Relaxed surfaces of MgCa15Se16O48 (P1)

Miller indices refer to the conventional cell with roughly a = 12.7 Å, b = 13.5 Å, c = 8.2 Å, alpha = 90.0°, beta = 127.3°, gamma = 90.0°. A slab's termination, or an adsorbate's site, needn't be the most stable one. Unless it was free, the lattice is the bulk crystal's, which may come from another functional.

A (100) slab (30 Ca, 2 Mg, 96 O and 32 Se atoms), relaxed in r2SCAN with the first 84 atoms held:
160
Lattice="8.1768 0 0 0.1409 13.5353 0 0 0 34.536" pbc="T T F"
O 1.346 9.499 11.68
O 5.343 0.51 11.757
O 1.282 2.711 11.751
O 5.391 7.289 11.766
O 3.537 3.881 12.803
O 7.636 6.141 12.803
O 3.589 10.673 12.762
O 7.854 13.08 12.756
Se 5.13 4.429 13.013
Se 1.055 5.593 13.004
Se 5.165 11.225 13.045
Se 1.185 12.335 13.033
O 5.94 3.135 13.749
O 1.873 6.884 13.728
O 5.953 9.918 13.769
Ca 2.106 9.23 14.017
O 2.103 13.445 13.952
Ca 6.161 0.811 14.051
Ca 2.097 2.392 14.053
Ca 6.167 7.59 14.064
O 0.821 11.18 14.216
O 0.977 4.553 14.371
O 5.045 5.468 14.378
O 5.061 12.262 14.426
O 0.031 2.027 15.227
O 4.015 8.058 15.202
O 4.048 1.147 15.268
O 8.201 8.803 15.269
Ca 7.079 4.17 15.571
Ca 2.974 5.857 15.571
Ca 7.111 10.926 15.589
Mg 3.291 12.786 15.582
O 3.256 10.474 15.802
O 3.215 3.5 15.877
O 7.26 6.494 15.891
O 7.423 13.244 15.855
Se 8.154 0.963 16.578
Se 4.003 2.208 16.629
Se 8.082 7.774 16.634
Se 3.973 9.124 16.557
O 1.574 0.398 16.746
O 5.62 2.692 16.799
O 5.61 9.511 16.801
O 1.491 7.22 16.863
O 3.905 12.895 17.673
O 3.787 6.166 17.846
O 7.855 3.868 17.869
O 7.891 10.643 17.901
Se 5.481 12.33 18.017
Se 1.282 4.387 18.086
Se 5.365 5.578 18.07
Se 1.328 11.154 18.058
O 6.111 0.084 18.799
O 2.076 3.076 18.806
O 6.197 6.846 18.819
O 2.114 9.856 18.805
Ca 2.291 0.751 19.083
Ca 6.391 2.417 19.114
Ca 2.314 7.544 19.14
Ca 6.413 9.185 19.12
O 5.242 4.528 19.425
O 5.279 11.303 19.373
O 1.293 12.203 19.426
O 1.214 5.406 19.467
O 0.17 1.17 20.284
O 4.302 2.032 20.341
O 0.195 7.928 20.315
O 4.344 8.789 20.325
Ca 3.242 10.912 20.632
Ca 7.401 12.591 20.645
Ca 3.177 4.139 20.662
Ca 7.286 5.805 20.656
O 3.521 13.239 20.923
O 7.512 3.499 20.95
O 3.428 6.469 20.967
O 7.539 10.272 20.974
Se 4.187 0.979 21.689
Se 0.102 2.176 21.678
Se 4.236 7.763 21.699
Se 0.163 8.961 21.688
O 1.784 9.434 21.843
O 5.781 0.446 21.92
O 1.72 2.646 21.914
O 5.829 7.224 21.929
O 7.383 3.692 7.887
Se 0.744 4.348 7.869
Se 4.828 5.75 7.862
O 3.294 6.413 7.883
O 7.447 10.459 7.905
Se 0.809 11.111 7.858
Se 4.919 12.52 7.863
O 3.389 13.194 7.877
O 5.791 0.185 8.54
O 1.746 3.136 8.54
O 5.839 6.954 8.533
O 1.817 9.897 8.51
Ca 1.811 0.877 9.125
Ca 5.927 2.458 9.111
Ca 1.865 7.645 9.134
Ca 5.983 9.223 9.121
O 4.827 4.651 9.219
O 0.754 5.44 9.227
O 4.903 11.422 9.216
O 0.843 12.201 9.22
O 7.869 1.23 10.194
O 3.826 2.101 10.244
O 7.908 7.985 10.217
O 3.88 8.86 10.221
Ca 2.739 4.244 10.43
Ca 6.833 5.839 10.42
Ca 2.811 11.017 10.407
Ca 6.945 12.615 10.425
O 7.035 3.547 10.893
O 2.955 6.554 10.899
O 7.069 10.311 10.922
O 3.03 13.33 10.901
Se 3.749 1.065 11.611
Se 7.836 2.231 11.595
Se 3.798 7.842 11.605
Se 7.905 9.007 11.603
O 4.007 10.605 22.927
O 8.219 12.988 22.929
O 3.961 3.84 22.992
O 8.053 6.082 23.02
Se 5.558 4.391 23.136
Se 1.474 5.529 23.137
Se 5.59 11.166 23.136
Se 1.566 12.255 23.081
O 6.403 3.097 23.833
O 2.333 6.806 23.844
O 6.408 9.875 23.867
O 2.539 13.4 23.886
Ca 2.537 2.305 24.248
Ca 2.537 9.157 24.239
Ca 6.591 0.768 24.312
Ca 6.58 7.559 24.328
O 1.297 11.136 24.328
O 1.429 4.481 24.504
O 5.493 5.414 24.522
O 5.486 12.218 24.502
O 4.449 1.061 25.484
O 0.539 1.868 25.484
O 4.408 8.105 25.519
Mg 3.618 12.64 25.454
Ca 7.52 4.115 25.614
Ca 3.392 5.735 25.627
O 0.457 8.678 25.567
Ca 7.562 10.886 25.637
O 3.599 10.572 25.98
O 3.565 3.422 26.149
O 7.776 13.134 26.138
O 7.547 6.391 26.201
O 6.093 2.741 26.749
O 2.215 13.472 26.685
Se 0.586 0.704 26.787
Se 4.518 2.18 26.827
Se 4.433 9.306 26.793
O 1.907 6.829 26.912
Se 0.405 7.56 26.904
O 6.035 9.767 26.864

A (100) slab (30 Ca, 2 Mg, 96 O and 32 Se atoms), relaxed in r2SCAN with the first 81 atoms held:
160
Lattice="8.1768 0 0 0.1409 13.5353 0 0 0 34.3553" pbc="T T F"
O 3.905 12.895 12.427
O 7.855 3.868 12.623
O 3.787 6.166 12.6
O 7.891 10.643 12.654
Se 1.282 4.387 12.84
Se 5.365 5.578 12.824
Se 1.328 11.154 12.812
Se 5.481 12.33 12.771
O 6.111 0.084 13.553
O 2.076 3.076 13.56
O 6.197 6.846 13.573
O 2.114 9.856 13.559
Ca 2.291 0.751 13.837
Ca 6.391 2.417 13.868
Ca 2.314 7.544 13.894
Ca 6.413 9.185 13.874
O 5.279 11.303 14.127
O 5.242 4.528 14.179
O 1.214 5.406 14.221
O 1.293 12.203 14.18
O 0.17 1.17 15.038
O 4.302 2.032 15.095
O 0.195 7.928 15.069
O 4.344 8.789 15.079
Ca 3.177 4.139 15.416
Ca 7.286 5.805 15.41
Ca 3.242 10.912 15.386
Ca 7.401 12.591 15.399
O 7.512 3.499 15.704
O 3.428 6.469 15.721
O 7.539 10.272 15.728
O 3.521 13.239 15.677
Se 4.187 0.979 16.443
Se 0.102 2.176 16.432
Se 0.163 8.961 16.442
Se 4.236 7.763 16.453
O 1.784 9.434 16.597
O 5.781 0.446 16.674
O 1.72 2.646 16.668
O 5.829 7.224 16.683
O 3.975 3.816 17.72
O 8.075 6.077 17.72
O 4.027 10.609 17.679
O 8.292 13.016 17.673
Se 5.569 4.365 17.929
Se 1.493 5.529 17.921
Se 1.624 12.27 17.95
Se 5.604 11.16 17.961
O 2.311 6.819 18.645
O 6.378 3.07 18.665
O 6.391 9.854 18.685
Ca 2.544 9.166 18.934
O 2.541 13.381 18.869
Ca 6.599 0.746 18.967
Ca 2.535 2.328 18.969
Ca 6.605 7.526 18.981
O 1.259 11.116 19.133
O 1.415 4.489 19.287
O 5.483 5.404 19.295
O 5.499 12.197 19.342
O 0.469 1.962 20.144
O 4.453 7.993 20.118
O 4.487 1.082 20.184
O 0.462 8.739 20.185
Ca 7.518 4.105 20.488
Ca 3.412 5.792 20.487
Ca 7.549 10.862 20.506
Mg 3.729 12.722 20.499
O 3.694 10.41 20.719
O 3.653 3.435 20.794
O 7.698 6.43 20.808
O 7.861 13.18 20.771
Se 0.416 0.898 21.494
Se 4.442 2.144 21.545
Se 4.411 9.059 21.474
Se 0.344 7.71 21.551
O 2.012 0.333 21.662
O 6.058 2.628 21.716
O 6.049 9.447 21.717
O 1.929 7.155 21.78
O 4.343 12.83 22.589
O 3.534 3.551 7.73
Se 5.038 4.283 7.702
Se 0.96 5.686 7.712
O 3.53 10.494 7.667
Se 5.073 11.116 7.732
Se 1.155 12.482 7.723
O 7.93 13.406 7.692
O 7.584 6.309 7.761
O 6.083 3.114 8.381
O 1.953 6.92 8.351
O 6.018 9.861 8.389
O 2.221 13.421 8.705
O 0.784 11.193 8.788
Ca 2.081 9.225 8.885
Ca 6.217 0.858 8.952
Ca 2.11 2.31 8.991
O 5.014 5.402 9.041
Ca 6.146 7.601 8.958
O 1.013 4.6 9.077
O 5.116 12.202 9.122
O 3.995 8.041 10
O 4.08 1.126 10.085
O 8.183 2.053 10.065
O 8.184 8.817 10.061
Ca 7.092 4.211 10.244
Ca 2.961 5.819 10.248
Ca 7.112 10.951 10.242
Mg 3.37 12.731 10.291
O 3.247 10.457 10.62
O 3.202 3.463 10.727
O 7.231 6.521 10.732
O 7.439 13.251 10.703
Se 8.162 0.985 11.415
Se 4.044 2.188 11.448
Se 8.096 7.796 11.438
Se 3.994 9.109 11.354
O 1.594 0.458 11.516
O 5.655 2.699 11.535
O 5.638 9.501 11.514
O 1.506 7.228 11.594
O 0.083 3.818 22.824
O 4.2 6.088 22.8
Se 1.693 4.337 22.943
Se 5.787 5.507 22.936
O 0.129 10.596 22.866
Se 1.752 11.101 22.919
Se 5.916 12.251 22.864
O 6.584 0.006 23.607
O 2.527 3.034 23.628
O 2.576 9.808 23.638
O 6.651 6.772 23.655
Ca 2.732 0.722 24.07
Ca 6.816 2.316 24.105
Ca 2.744 7.507 24.128
Ca 6.835 9.092 24.109
O 5.741 11.247 24.248
O 5.709 4.463 24.302
O 1.666 5.35 24.335
O 1.765 12.148 24.29
O 0.626 1.133 25.289
O 4.714 1.918 25.297
O 0.65 7.904 25.326
O 4.765 8.687 25.334
Ca 3.616 4.116 25.423
Ca 7.723 5.692 25.427
Ca 3.678 10.877 25.417
Ca 7.815 12.465 25.375
O 7.8 3.427 26.004
O 3.741 6.387 26.014
O 7.835 10.216 25.998
O 3.85 13.148 25.958
O 6.249 0.162 26.627
Se 4.711 0.816 26.646
O 2.166 2.877 26.645
O 2.199 9.668 26.641
Se 0.633 2.212 26.658
O 6.283 6.913 26.676
Se 4.754 7.586 26.689
Se 0.662 9.009 26.673
